Relaxed structures: amorphous Ta69Ti17W8Bi6 oxide

A learned potential made each cell by melting and quenching, and DFT then relaxed it at 0 K.

A cell of the glass, with its volume free (Bi2O69Ta20Ti5W2), relaxed in r2SCAN+rVV10:
98
Lattice="10.9168 0 0 0 10.9168 0 0 0 10.9168" pbc="T T T"
O 3.005 6.718 -0.001
O 1.251 8.904 0.047
Ti 5.165 6.4 0.468
O 5.924 2.58 0.568
O 6.918 6.475 0.83
O 10.552 2.316 0.911
O 1.021 4.865 0.925
O 9.813 9.442 0.877
Ta 9.951 0.559 0.963
O 3.703 9.532 1.005
O 6.056 0.094 1.063
O 9.113 4.35 1.241
Ta 8.468 7.696 1.226
Ta 4.265 2.999 1.314
O 3.985 4.901 1.369
Ti 2.344 5.879 1.688
O 3.166 1.594 1.843
O 10.387 7.348 1.777
O 0.596 0.06 2.034
Ta 0.55 8.861 2.128
O 4.731 7.293 2.242
O 8.653 0.431 2.326
O 2.096 7.684 2.307
O 7.571 8.787 2.57
Ta 6.902 10.621 2.608
Ti 3.78 8.872 2.699
O 8.381 6.372 2.838
W 8.837 4.607 3.027
O 4.68 3.4 3.309
Ta 2.01 1.005 3.375
O 2.227 5.279 3.395
O 2.405 9.939 3.364
O 1.317 2.762 3.504
O 9.395 2.659 3.609
O 5.198 9.901 3.579
O 7.288 4.233 3.733
O 6.492 1.103 3.77
O 10.872 9.008 3.896
O 10.359 5.021 4.004
Bi 6.133 6.81 4.121
O 3.532 1.286 4.454
Ta 1.125 4.363 4.671
O 0.679 0.599 4.849
O 4.381 7.784 5.012
Ta 5.214 0.362 5.143
W 4.554 3.521 5.099
Ta 9.757 1.849 5.204
O 7.471 8.014 5.369
O 9.304 10.822 5.487
O 2.848 3.725 5.604
O 5.36 5.04 5.55
Ta 0.441 9.653 5.675
O 0.108 3.094 5.874
O 5.387 2.177 5.969
O 1.121 5.782 5.992
O 8.242 2.531 6.112
O 1.979 8.693 6.088
O 6.769 10.683 6.058
O 4.1 10.266 6.228
Ta 8.175 9.412 6.324
O 10.012 8.605 6.468
Ta 3.887 8.4 6.761
O 9.592 6.114 7.421
O 5.676 8.695 7.481
O 0.487 10.605 7.477
O 4.235 6.613 7.596
O 7.296 4.612 7.807
Ta 0.635 6.055 7.798
O 2.265 1.776 7.891
Ti 8.067 2.907 7.904
O 4.494 3.783 7.866
O 9.744 1.89 7.998
Ti 5.46 5.42 8.179
O 8.17 9.38 8.237
O 2.067 4.935 8.382
Ta 0.465 1.252 8.525
O 1.046 7.665 8.517
O 3.234 9.084 8.649
O 6.731 2.049 8.692
Ta 2.91 3.321 8.732
O 7.004 6.834 8.77
Ta 8.613 5.736 8.955
Ta 6.513 8.805 9.208
O 10.724 5.354 9.452
Bi 10.434 8.958 9.51
O 5.8 10.597 9.463
O 0.838 2.921 9.642
O 8.849 3.864 9.589
O 5.222 5.235 9.931
O 0.071 0.279 10.098
O 9.172 7.027 10.327
O 5.077 7.968 10.313
Ta 6.614 1.111 10.357
Ta 3.064 8.536 10.399
O 3.454 2.956 10.483
O 8.41 0.85 10.603
Ta 10.615 3.967 10.833
O 7.553 8.857 10.814

A cell of the glass, with its volume free (Bi2O69Ta20Ti5W2), relaxed in r2SCAN+rVV10:
98
Lattice="11.0326 0 0 0 11.0326 0 0 0 11.0326" pbc="T T T"
O 6.817 6.417 0.158
Ta 10.76 5.944 0.53
O 4.449 7.831 0.511
O 9.914 8.983 0.518
O 3.603 2.152 0.949
O 0.374 4.274 1.065
Ta 3.13 9.114 1.131
O 1.051 1.661 1.196
W 7.692 2.003 1.151
O 9.46 2.325 1.196
O 7.504 3.943 1.439
O 7.923 0.139 1.537
O 9.232 6.314 1.498
O 4.044 10.672 1.535
O 1.035 6.889 1.587
Ta 8.426 9.307 1.704
O 1.392 9.88 1.72
Ta 7.328 5.761 1.907
O 6.131 1.917 2.086
O 7.357 7.957 2.422
Ta 10.829 3.049 2.488
O 5.483 5.741 2.521
Ti 1.151 0.329 2.612
Ta 4.353 1.381 2.573
O 3.202 8.166 2.78
Ti 1.823 7.103 3.18
O 10.553 1.232 3.287
O 9.502 9.693 3.258
O 4.17 3.099 3.386
O 2.595 1.068 3.598
O 1.29 3.372 3.606
O 9.713 4.015 3.551
Ti 4.305 4.853 3.599
O 2.587 5.572 3.796
O 7.853 5.605 3.819
O 5.305 0.305 3.904
O 0.718 8.023 4.265
O 0.811 10.582 4.364
O 8.179 0.714 4.595
Ta 9.852 10.865 4.702
O 3.157 10.064 4.935
Bi 6.673 7.189 4.974
O 5.209 4.842 5.114
O 0.009 5.724 5.13
O 6.999 9.367 5.15
Ti 1.2 4.239 5.218
Ta 9.059 4.909 5.33
Ta 6.48 0.077 5.381
O 7.862 3.455 5.497
O 9.001 7.026 5.505
Ta 1.964 0.658 5.561
O 4.307 7.614 5.722
Ta 10.766 7.689 5.821
O 5.602 1.954 5.938
O 10.595 3.474 5.93
O 9.957 9.427 5.956
O 1.896 2.485 6.137
O 0.06 0.777 6.304
O 2.493 4.96 6.314
W 3.534 9.047 6.348
Ta 6.129 3.658 6.384
O 7.132 5.636 6.546
O 1.717 8.561 6.708
O 5.079 10.185 6.824
O 7.558 0.41 7.009
O 2.788 0.181 7.173
O 9.397 5.135 7.379
Ta 0.099 2.343 7.534
O 0.217 7.029 7.574
O 4.745 4.333 7.735
O 7.103 3.236 8.05
Ta 2.967 4.725 8.124
O 9.438 2.18 8.192
O 0.853 4.187 8.162
O 3.408 9.005 8.307
Ta 7.636 1.418 8.526
Ti 10.676 5.52 8.58
O 5.655 1.115 8.664
Bi 7.513 5.686 8.722
O 2.758 6.455 8.697
Ta 4.349 10.858 8.67
O 5.887 7.25 8.775
Ta 1.619 8.131 8.818
O 8.753 7.643 8.885
O 0.064 9.307 8.952
O 0.92 1.782 9.15
O 8.606 10.873 9.335
Ta 9.352 9.197 9.699
O 2.813 3.607 9.757
O 3.094 0.562 9.916
O 5.261 9.805 9.896
O 0.52 6.766 9.969
O 9.709 5.091 10.08
Ta 5.939 8.03 10.426
O 7.294 1.953 10.486
O 2.215 8.792 10.49
Ta 2.228 2.05 10.649
O 7.54 9.012 10.937

A cell of the glass, with its volume free (BiO73Ta21Ti5W3), relaxed in r2SCAN+rVV10:
103
Lattice="11.2005 0 0 0 11.2005 0 0 0 11.2005" pbc="T T T"
O 2.922 3.966 0.175
Ta 2.369 9.951 0.25
O 6.907 1.006 0.422
Ta 10.294 3.101 0.516
O 6.067 3.618 0.634
O 7.63 6.015 0.617
O 9.354 9.992 0.733
O 10.417 7.782 0.898
O 2.749 7.869 0.879
O 0.818 2.937 1.356
Ta 5.938 5.354 1.361
O 3.807 10.577 1.369
O 9.718 1.381 1.471
O 1.171 5.696 1.509
O 4.99 7.045 1.525
O 1.209 9.544 1.741
O 2.954 1.972 1.925
Ta 0.97 7.637 1.888
Ta 2.28 4.244 1.983
O 9.533 3.952 2.244
O 4.025 4.986 2.283
Ta 9.305 8.866 2.386
O 5.519 1.73 2.709
Ta 3.948 0.61 2.823
O 8.845 6.885 2.847
O 7.47 9.081 2.771
O 6.786 5.152 3.002
Ti 3.875 6.891 3.238
O 10.944 8.067 3.32
O 9.796 10.344 3.398
W 9.254 5.288 3.501
O 2.039 7.118 3.52
O 4.608 8.449 3.586
Bi 9.985 1.191 3.716
O 1.845 3.83 3.79
O 2.752 10.699 3.935
O 5.506 10.898 4.039
O 7.961 1.526 4.232
O 10.845 5.593 4.165
Ta 6.259 9.121 4.347
Ta 6.133 1.722 4.54
O 3.86 1.79 4.639
O 4.512 5.957 4.664
O 6.825 7.276 4.751
O 1.076 1.192 4.972
Ti 2.269 2.564 5.004
O 5.989 3.528 4.985
O 8.357 4.892 4.998
Ta 6.324 5.461 5.022
Ti 0.514 7.354 5.103
O 1.274 8.914 5.437
O 7.779 9.767 5.399
Ti 1.801 10.653 5.428
O 10.025 7.817 5.819
O 5.186 8.922 6.134
O 10.596 10.664 6.202
O 6.002 1.017 6.354
O 1.258 6.32 6.445
O 1.857 3.29 6.606
Ta 9.124 9.245 6.605
O 3.058 10.572 6.806
O 6.373 5.479 6.924
O 8.539 0.071 7.423
O 2.828 7.867 7.545
Ta 4.117 9.235 7.561
O 3.811 5.265 7.741
Ti 6.8 0.395 7.791
O 10.32 2.279 7.794
O 7.828 8.474 7.826
Ta 10.502 0.363 7.95
O 1.104 0.808 7.972
W 2.258 6.113 8.06
Ta 0.958 2.863 8.208
O 10.241 9.416 8.315
O 5.62 10.218 8.479
O 1.021 4.832 8.582
Ta 5.605 5.443 8.628
O 5.283 7.572 8.795
O 6.792 1.643 9.03
O 2.593 2.505 9.126
O 5.521 3.72 9.211
O 7.659 5.656 9.172
Ta 6.834 8.904 9.452
O 10.204 7.111 9.554
O 2.711 6.631 9.745
O 10.188 0.003 9.911
O 7.752 10.488 9.865
O 3.453 9.229 9.959
O 0.386 2.729 10.223
Ta 10.225 9.054 10.232
W 8.822 6.208 10.393
O 0.817 9.104 10.411
O 8.997 2.322 10.518
O 8.283 8.09 10.541
Ta 5.815 2.245 10.566
O 5.209 5.86 10.589
O 4.176 1.501 10.752
Ta 4.251 7.57 10.844
Ta 2.275 2.238 10.977
O 9.901 4.838 10.952
O 5.75 8.731 11.015
O 1.639 0.411 11.089
Ta 8.66 0.544 11.152

A cell of the glass, with its volume free (Bi2O69Ta20Ti5W2), relaxed in r2SCAN+rVV10:
98
Lattice="11.0035 0 0 0 11.0035 0 0 0 11.0035" pbc="T T T"
Bi 3.737 4.22 0.006
O 3.647 8.159 0.092
O 1.395 1.371 0.753
O 1.04 7.154 0.773
O 6.506 0.921 0.927
O 7.3 3.594 0.948
O 9.537 8.011 1.049
Ta 4.63 0.538 1.122
Ta 2.055 8.802 1.091
O 4.905 5.571 1.251
O 7.285 7.111 1.313
O 2.175 3.917 1.374
O 9.584 4.385 1.446
Ti 10.593 6.341 1.408
O 3.27 10.295 1.585
O 7.643 9.81 1.948
O 3.934 2.12 2.075
O 0.599 9.508 2.282
Ta 1.981 2.299 2.378
O 8.855 1.662 2.48
Ta 5.921 6.41 2.502
Ta 7.271 0.53 2.635
Ta 8.238 3.456 2.661
Ta 8.545 8.332 2.72
O 0.7 5.679 2.882
O 5.196 8.188 2.89
O 5.321 0.295 3.039
O 9.494 6.611 3.026
O 2.475 7.958 2.966
O 7.138 5.06 3.342
O 1.444 0.614 3.367
O 6.628 2.481 3.359
O 0.597 3.059 3.448
O 4.527 6.066 3.875
O 9.634 9.314 3.856
W 0.286 10.349 3.901
O 7.401 7.434 4.007
Ti 4.894 1.93 4.065
W 3.786 8.067 4.146
O 9.346 4.168 4.152
O 3.044 2.367 4.285
Ta 0.519 4.712 4.385
O 7.582 0.035 4.505
Ti 8.503 5.904 4.513
O 10.213 0.623 4.83
O 3.836 9.673 4.807
O 2.31 4.676 4.939
O 1.095 9.439 5.156
O 10.42 6.114 5.407
O 4.785 3.631 5.509
O 5.264 1.204 5.607
Ti 4.206 5.437 5.589
O 3.238 7.199 5.735
Ta 8.607 0.83 5.862
O 7.615 2.411 6.032
Ta 2.701 2.864 6.201
O 2.058 1.164 6.344
O 8.152 6.025 6.335
O 5.662 6.239 6.293
O 0.841 3.497 6.589
Ti 5.937 2.549 6.88
Bi 2.438 10.098 6.98
O 3.282 4.859 7.229
Ta 9.949 6.599 7.238
O 8.329 10.546 7.223
O 9.872 1.601 7.283
O 10.101 8.489 7.369
O 4.011 2.316 7.663
O 0.879 6.537 7.688
O 6.435 4.166 7.836
Ta 6.64 5.979 7.915
O 9.966 4.857 8.03
Ta 10.626 3.058 8.113
O 4.771 10.023 8.125
O 0.584 10.473 8.138
Ta 2.645 6.373 8.227
O 6.272 1.435 8.298
Ta 9.749 10.1 8.422
O 8.309 6.997 8.468
O 2.961 8.242 8.552
O 4.981 6.743 8.695
O 2.676 0.391 8.962
Ta 4.59 0.806 8.956
O 0.97 2.459 9.228
O 9.255 3.061 9.648
Ta 4.665 8.621 9.565
O 9.084 9.017 9.792
O 10.153 0.399 9.89
O 2.478 5.585 9.856
Ta 1.018 0.587 10.033
O 7.219 5.568 10.005
O 6.501 8.276 10.06
Ta 8.187 7.496 10.491
O 4.89 10.421 10.483
O 4.292 1.798 10.589
Ta 8.537 4.35 10.731
O 9.635 6.022 10.664
O 1.313 9.791 10.698

A cell of the glass, with its volume free (Bi2O72Ta20Ti5W3), relaxed in r2SCAN+rVV10:
102
Lattice="11.3042 0 0 0 11.3042 0 0 0 11.3042" pbc="T T T"
O 4.103 4.399 0.305
Ta 4.907 6.156 0.262
Ta 3.179 9.875 0.311
Ta 0.359 7.815 0.413
O 6.043 7.868 0.356
O 8.891 3.926 0.536
Ta 11.08 4.494 0.705
Ti 9.549 10.796 0.687
O 10.53 6.309 0.834
O 4.514 1.645 0.943
O 1.606 4.297 0.94
Ta 3.07 2.958 1.026
Ta 6.322 1.151 1.221
O 1.876 10.708 1.247
Ta 7.562 8.36 1.423
O 8.209 0.406 1.474
O 3.588 6.979 1.48
Ta 7.351 4.749 1.566
O 8.095 6.617 1.642
O 10.865 0.292 1.697
O 4.401 9.771 1.684
O 6.815 2.917 1.87
O 9.374 9.112 2.109
O 0.661 8.149 2.229
O 1.923 1.968 2.35
O 10.782 3.734 2.334
O 5.667 5.712 2.287
Ta 1.103 0.35 2.76
O 3.981 3.417 2.84
O 5.917 0.343 2.904
O 6.654 9.074 2.908
Ti 4.257 6.651 3.123
Bi 9.38 2.548 3.463
O 8.001 4.683 3.467
Ta 5.008 10.011 3.509
Ta 10.6 8.618 3.567
O 3.128 11.021 3.761
O 9.584 7 3.949
O 0.635 10.142 3.928
O 4.408 8.239 3.964
O 3.137 5.615 4.063
O 11.104 1.242 4.166
W 3.662 3.84 4.55
O 9.641 9.913 4.688
Ta 8.716 5.62 4.94
O 9.98 4.057 4.971
O 0.384 7.782 5.062
O 3.578 2.028 5.23
O 5.15 4.242 5.278
O 8.175 2.357 5.422
O 7.069 6.557 5.405
O 4.98 10.521 5.466
Ta 3.213 0.249 5.65
O 1.975 3.951 5.562
Ta 10.846 11.136 5.563
O 7.394 9.335 5.899
O 1.361 0.34 6.179
Bi 7.405 0.489 6.29
O 2.722 9.566 6.3
O 9.625 0.72 6.616
O 9.152 7.338 6.615
Ti 9.243 3.258 6.673
Ta 11.014 7.521 6.741
O 8.472 4.848 6.755
W 7.19 7.872 6.77
O 5.34 7.938 6.947
O 11.131 9.638 6.893
O 0.117 5.728 6.952
O 6.258 2.058 7.244
Ta 1.274 4.095 7.243
O 10.975 3.14 7.354
Ti 4.34 9.426 7.39
O 3.802 0.191 7.562
Ti 1.511 9.822 7.73
O 2.252 2.666 8.089
O 2.352 5.476 8.172
O 0.82 7.982 8.295
O 7.542 8.344 8.52
O 3.029 8.752 8.54
O 7.647 11.265 8.507
O 8.471 2.837 8.575
O 5.989 4.394 8.718
W 6.282 2.729 8.912
O 5.344 9.705 8.895
O 1.448 11.207 8.881
Ta 2.873 1.224 9.179
Ta 2.327 6.978 9.269
O 4.672 2.06 9.396
Ta 6.992 10.032 9.674
O 4.083 6.705 9.967
Ta 9.116 2.558 10.336
O 3.633 11.057 10.338
O 10.83 3.422 10.394
O 1.005 6.333 10.436
O 9.609 0.79 10.585
O 7.135 2.299 10.639
O 2.317 2.062 10.789
O 2.132 8.411 10.958
O 10.752 9.262 11.135
O 6.268 11.141 11.067
O 6.574 5.235 11.225
O 8.196 9.426 11.166

A cell of the glass, with its volume free (Bi2O69Ta20Ti5W2), relaxed in r2SCAN+rVV10:
98
Lattice="11.0526 0 0 0 11.0526 0 0 0 11.0526" pbc="T T T"
Ta 1.352 6.154 0.216
O 7.039 5.898 0.317
O 0.736 10.098 0.332
O 9.595 8.086 0.428
O 9.894 3.419 0.517
O 2.149 2.428 0.692
O 3.266 10.231 0.747
O 8.823 10.619 0.845
O 5.253 0.701 1.104
O 2.8 4.987 1.287
O 1.998 7.617 1.469
O 0.151 5.534 1.58
Ta 1.839 9.485 1.715
O 4.842 3.301 1.938
O 8.511 4.896 1.916
Ta 9.137 9.064 1.875
O 5.209 6.372 1.973
Ta 2.838 3.344 2.187
Ti 7.039 6.191 2.162
Ta 10.259 4.03 2.345
O 7.672 7.917 2.275
Ti 5.386 1.776 2.633
O 10.941 8.86 2.647
O 7.244 1.428 2.75
O 9.837 2.24 2.967
O 3.526 1.397 3.095
O 1.097 3.525 3.091
O 1.228 10.901 3.053
O 3.246 9.335 3.243
Bi 3.622 6.705 3.383
O 9.18 10.385 3.504
O 3.272 4.469 3.898
O 6.719 5.085 3.932
Ta 8.608 1.148 3.972
O 9.94 4.965 4.083
Ta 11.034 9.972 4.348
Ta 2.991 10.927 4.307
O 5.617 2.25 4.57
O 5.245 7.117 4.841
O 8.018 7.478 4.769
Ti 1.68 4.344 4.897
O 1.365 6.113 4.94
O 8.434 2.838 5.082
Ta 6.62 3.684 5.246
O 10.585 8.35 5.178
O 7.401 0.429 5.32
O 10.398 0.54 5.332
O 1.636 9.933 5.323
O 4.601 10.823 5.258
O 2.23 1.379 5.44
O 0.073 3.117 5.594
W 6.815 6.619 5.613
Ti 9.64 4.287 5.667
O 5.319 4.595 6.218
O 7.876 5.08 6.206
Ta 5.846 0.742 6.38
O 2.499 3.926 6.43
Ta 0.253 7.058 6.379
Ta 0.723 1.465 6.477
O 10.564 5.387 6.798
O 4.443 1.975 7.053
O 6.893 2.378 7.087
O 6.787 7.52 7.179
O 1.783 7.456 7.299
Ta 4.03 3.797 7.584
O 4.413 8.603 7.569
O 10.121 7.787 7.716
O 6.229 10.503 7.657
O 0.821 11.011 7.679
O 3.73 5.732 7.882
O 0.842 2.526 8.061
Ta 3.296 7.432 8.506
Ta 6.12 8.729 8.589
O 5.639 4.055 8.816
Ta 6.984 2.604 9.064
O 8.543 3.655 9.062
O 3.121 3.333 9.231
O 2.305 9.041 9.292
O 7.835 8.592 9.392
O 8.092 1.001 9.469
O 5.241 7.287 9.546
Ta 9.602 7.761 9.527
O 10.213 9.885 9.45
Ta 1.153 10.444 9.479
O 5.315 1.467 9.672
O 2.657 0.702 9.784
O 9.075 6.001 9.807
Ta 1.443 2.738 9.889
O 5.235 9.877 10.021
O 0.408 7.23 10.085
O 0.04 1.225 10.15
Ti 9.476 0.29 10.327
O 0.942 4.481 10.264
O 2.996 6.525 10.266
W 4.379 0.246 10.631
Bi 4.937 5.389 10.715
O 6.968 3.29 10.949
Ta 8.452 4.485 10.869
